Relaxed crystal structures

AgTaCl7 (Imma), relaxed in r2SCAN+rVV10:
{"group": "Imma", "cell": {"a": 9.286, "b": 14.373, "c": 7.282}, "sites": [["Ag", "4a", 0, 0, 0], ["Ta", "4c", 0.25, 0.25, 0.25], ["Cl", "4e", 0, 0.25, 0.3668], ["Cl", "8h", 0, 0.0286, 0.6823], ["Cl", "16j", 0.2033, 0.1375, 0.0303]]}

AgTaCl7 (P-1), relaxed in r2SCAN+rVV10:
{"group": "P-1", "cell": {"a": 7.323, "b": 6.259, "c": 10.849, "alpha": 91.03, "beta": 90.13, "gamma": 71.85}, "sites": [["Ag", "1a", 0, 0, 0], ["Ag", "1d", 0.5, 0, 0], ["Ta", "2i", 0.1999, 0.1976, 0.3047], ["Cl", "2i", 0.0426, 0.9213, 0.2255], ["Cl", "2i", 0.4994, 0.9132, 0.2256], ["Cl", "2i", 0.9058, 0.4377, 0.3563], ["Cl", "2i", 0.3743, 0.4257, 0.362], ["Cl", "2i", 0.1638, 0.34, 0.0996], ["Cl", "2i", 0.2483, -0.0048, 0.4818], ["Cl", "2i", 0.3189, 0.7422, 0.9542]]}

AgTaCl7 (P-1), relaxed in r2SCAN+rVV10:
{"group": "P-1", "cell": {"a": 6.826, "b": 6.269, "c": 12.904, "alpha": 90.8, "beta": 73.1, "gamma": 61.68}, "sites": [["Ag", "2i", 0.1664, 0.1729, 0.6096], ["Ta", "2i", 0.3368, 0.0607, 0.2655], ["Cl", "2i", 0.156, 0.8363, 0.2295], ["Cl", "2i", 0.7055, 0.7254, 0.1716], ["Cl", "2i", 0.9495, 0.3713, 0.3838], ["Cl", "2i", 0.4991, 0.2735, 0.3236], ["Cl", "2i", 0.298, 0.2467, 0.1172], ["Cl", "2i", 0.3602, -0.1342, 0.4306], ["Cl", "2i", 0.882, 0.1712, 0.0408]]}

AgTaCl7 (C2/m), relaxed in r2SCAN+rVV10:
{"group": "C2/m", "cell": {"a": 9.972, "b": 7.098, "c": 13.421, "beta": 99.23}, "sites": [["Ag", "4f", 0.25, 0.25, 0.5], ["Ta", "4i", 0.0315, 0, 0.1484], ["Cl", "4g", 0, 0.2289, 0], ["Cl", "8j", 0.0543, 0.2467, 0.2571], ["Cl", "4i", 0.2577, 0, 0.1312], ["Cl", "4i", 0.7978, 0, 0.1301], ["Cl", "4i", 0.3469, 0, 0.4092], ["Cl", "4i", 0.8436, 0, 0.4081]]}

AgTaCl7 (P-1), relaxed in r2SCAN+rVV10:
{"group": "P-1", "cell": {"a": 6.655, "b": 7.219, "c": 10.641, "alpha": 89.47, "beta": 86.5, "gamma": 112.31}, "sites": [["Ag", "2i", 0.9259, 0.8517, 0.142], ["Ta", "2i", 0.348, 0.6976, 0.2907], ["Cl", "2i", 0.2128, 0.1651, 0.0662], ["Cl", "2i", 0.6088, 0.0168, 0.2267], ["Cl", "2i", 0.097, 0.3823, 0.3478], ["Cl", "2i", 0.2284, 0.6597, 0.0843], ["Cl", "2i", 0.4682, 0.7431, 0.4904], ["Cl", "2i", 0.0939, 0.8556, 0.3486], ["Cl", "2i", 0.6062, 0.5473, 0.2227]]}

AgTaCl7 (P-1), relaxed in r2SCAN+rVV10:
{"group": "P-1", "cell": {"a": 6.331, "b": 6.143, "c": 13.669, "alpha": 90.3, "beta": 70.19, "gamma": 78.2}, "sites": [["Ag", "2i", 0.0872, 0.8909, 0.1033], ["Ta", "2i", 0.2989, 0.677, 0.3126], ["Cl", "2i", 0.9063, 0.2528, 0.0638], ["Cl", "2i", 0.0921, 0.0386, 0.2691], ["Cl", "2i", 0.284, 0.532, 0.1427], ["Cl", "2i", 0.2996, 0.8576, 0.4577], ["Cl", "2i", 0.4929, 0.3349, 0.3297], ["Cl", "2i", 0.6326, 0.7834, 0.2051], ["Cl", "2i", 0.9394, 0.603, 0.3893]]}

AgTaCl7 (P-1), relaxed in r2SCAN+rVV10:
{"group": "P-1", "cell": {"a": 7.356, "b": 6.058, "c": 13.065, "alpha": 78.58, "beta": 85.52, "gamma": 52.91}, "sites": [["Ag", "2i", 0.7455, 0.5015, 0.9973], ["Ta", "2i", 0.7212, 0.345, 0.3049], ["Cl", "1a", 0, 0, 0], ["Cl", "1d", 0.5, 0, 0], ["Cl", "2i", 0.9429, 0.4251, 0.1551], ["Cl", "2i", 0.4777, 0.4125, 0.1588], ["Cl", "2i", 0.97, 0.2992, 0.4152], ["Cl", "2i", 0.513, 0.2751, 0.4245], ["Cl", "2i", 0.4813, 0.8287, 0.2832], ["Cl", "2i", 0.9627, 0.8826, 0.2844]]}

AgTaCl6 (R3), relaxed in r2SCAN+rVV10:
{"group": "R3", "cell": {"a": 6.378, "c": 17.16}, "sites": [["Ta", "3a", 0, 0, 0], ["Ag", "3a", 0, 0, 0.2061], ["Cl", "9b", 0.2895, 0.3169, 0.0754], ["Cl", "9b", -0.0449, 0.2755, 0.9168]]}

AgTaCl7 (P-1), relaxed in r2SCAN+rVV10:
{"group": "P-1", "cell": {"a": 6.579, "b": 6.857, "c": 10.967, "alpha": 93.55, "beta": 83.63, "gamma": 111.56}, "sites": [["Ag", "2i", 0.7532, 0.4221, 0.3671], ["Ta", "2i", 0.3579, 0.7124, 0.2653], ["Cl", "2i", 0.0673, 0.0877, 0.0719], ["Cl", "2i", 0.5679, 0.0576, 0.2177], ["Cl", "2i", 0.1365, 0.3583, 0.3276], ["Cl", "2i", 0.205, 0.6518, 0.084], ["Cl", "2i", 0.5286, 0.7585, 0.4574], ["Cl", "2i", 0.0841, 0.8177, 0.3733], ["Cl", "2i", 0.6349, 0.5866, 0.1831]]}

AgTaCl7 (P-1), relaxed in r2SCAN:
{"group": "P-1", "cell": {"a": 7.565, "b": 6.531, "c": 11.071, "alpha": 90.69, "beta": 90.07, "gamma": 72.4}, "sites": [["Ag", "1a", 0, 0, 0], ["Ag", "1d", 0.5, 0, 0], ["Ta", "2i", 0.1997, 0.1987, 0.2995], ["Cl", "2i", 0.0456, 0.9332, 0.2216], ["Cl", "2i", 0.49, 0.93, 0.2222], ["Cl", "2i", 0.9175, 0.4245, 0.3537], ["Cl", "2i", 0.3668, 0.4186, 0.3584], ["Cl", "2i", 0.1665, 0.3334, 0.0985], ["Cl", "2i", 0.2486, 0.9969, 0.4712], ["Cl", "2i", 0.3124, 0.7623, 0.9585]]}

AgTaCl7 (P-1), relaxed in r2SCAN:
{"group": "P-1", "cell": {"a": 6.866, "b": 6.409, "c": 13.379, "alpha": 91.36, "beta": 74.14, "gamma": 62.58}, "sites": [["Ag", "2i", 0.1774, 0.1799, 0.6028], ["Ta", "2i", 0.3218, 0.0677, 0.2719], ["Cl", "2i", 0.1299, 0.8505, 0.2447], ["Cl", "2i", 0.6752, 0.7432, 0.1791], ["Cl", "2i", 0.9488, 0.3695, 0.3878], ["Cl", "2i", 0.4915, 0.2745, 0.3228], ["Cl", "2i", 0.2702, 0.2473, 0.1297], ["Cl", "2i", 0.3611, 0.8768, 0.4309], ["Cl", "2i", 0.8664, 0.1603, 0.0351]]}

AgTaCl7 (P21/m), relaxed in r2SCAN+rVV10:
{"group": "P2_1/m", "cell": {"a": 5.955, "b": 7.267, "c": 11.264, "beta": 103.69}, "sites": [["Ag", "2a", 0, 0, 0], ["Ta", "2e", 0.6038, 0.25, 0.2855], ["Cl", "4f", 0.3139, 0.0144, 0.1975], ["Cl", "4f", 0.8577, 0.0168, 0.3517], ["Cl", "2e", 0.7007, 0.25, 0.0897], ["Cl", "2e", 0.4555, 0.25, 0.456], ["Cl", "2e", 0.1614, 0.25, 0.907]]}

AgTaCl7 (P21/m), relaxed in r2SCAN+rVV10:
{"group": "P2_1/m", "cell": {"a": 5.832, "b": 7.199, "c": 12.172, "beta": 77.03}, "sites": [["Ag", "2a", 0, 0, 0], ["Ta", "2e", 0.9501, 0.25, 0.2906], ["Cl", "4f", 0.7415, 0.019, 0.195], ["Cl", "4f", 0.1344, 0.0134, 0.3593], ["Cl", "2e", 0.2478, 0.25, 0.1196], ["Cl", "2e", 0.6192, 0.25, 0.4338], ["Cl", "2e", 0.7838, 0.25, 0.9336]]}

AgTaCl7 (P1), relaxed in r2SCAN+rVV10:
{"group": "P1", "cell": {"a": 6.271, "b": 6.613, "c": 12.49, "alpha": 97.84, "beta": 95.03, "gamma": 116.4}, "sites": [["Ag", "1a", 0, 0, 0], ["Ag", "1a", 0.3325, 0.6814, 0.2171], ["Ta", "1a", 0.6695, 0.2983, 0.7861], ["Ta", "1a", 0.9459, 0.8965, 0.3898], ["Cl", "1a", 0.0709, 0.5284, 0.7885], ["Cl", "1a", 0.0593, 0.7981, 0.5445], ["Cl", "1a", 0.2011, 0.7981, 0.0604], ["Cl", "1a", 0.267, 0.1186, 0.8158], ["Cl", "1a", 0.3297, 0.0893, 0.3491], ["Cl", "1a", 0.3315, 0.3379, 0.1041], ["Cl", "1a", 0.523, 0.6746, 0.4057], ["Cl", "1a", 0.5511, 0.3971, 0.6327], ["Cl", "1a", 0.6579, 0.968, 0.7007], ["Cl", "1a", 0.6611, 0.6408, 0.9043], ["Cl", "1a", 0.7661, 0.2119, 0.9678], ["Cl", "1a", 0.7882, 0.9682, 0.2182], ["Cl", "1a", 0.8968, 0.5458, 0.2792], ["Cl", "1a", 0.9559, 0.2264, 0.4808]]}
